Relaxed crystal structures

Rb7O2Br3 (I4/mmm), relaxed in r2SCAN+rVV10:
{"group": "I4/mmm", "cell": {"a": 5.403, "c": 27.798}, "sites": [["Rb", "2a", 0, 0, 0], ["Rb", "4e", 0, 0, 0.1933], ["Rb", "8g", 0, 0.5, 0.0952], ["O", "4e", 0, 0, 0.0989], ["Br", "2b", 0, 0, 0.5], ["Br", "4e", 0, 0, 0.3189]]}

Rb4OCl2 (I-42d), relaxed in r2SCAN+rVV10:
{"group": "I-42d", "cell": {"a": 9.063, "c": 9.846}, "sites": [["Rb", "16e", 0.0677, 0.2089, 0.2925], ["O", "4a", 0, 0, 0], ["Cl", "8d", 0.3949, 0.25, 0.125]]}

Rb3SbO3 (P213), relaxed in r2SCAN+rVV10:
{"group": "P2_13", "cell": {"a": 8.641}, "sites": [["Rb", "4a", 0.0254, 0.0254, 0.0254], ["Rb", "4a", 0.2809, 0.2809, 0.2809], ["Rb", "4a", 0.7856, 0.7856, 0.7856], ["Sb", "4a", 0.5114, 0.5114, 0.5114], ["O", "12b", 0.0059, 0.2092, 0.4467]]}

K2SnO3 (Cmc21), no spin, relaxed in r2SCAN+rVV10:
{"group": "Cmc2_1", "cell": {"a": 10.284, "b": 7.012, "c": 5.721}, "sites": [["K", "8b", 0.1612, 0.1383, 0], ["Sn", "4a", 0, 0.409, 0.4744], ["O", "4a", 0, 0.1408, 0.3998], ["O", "8b", 0.13, 0.4749, 0.7367]]}
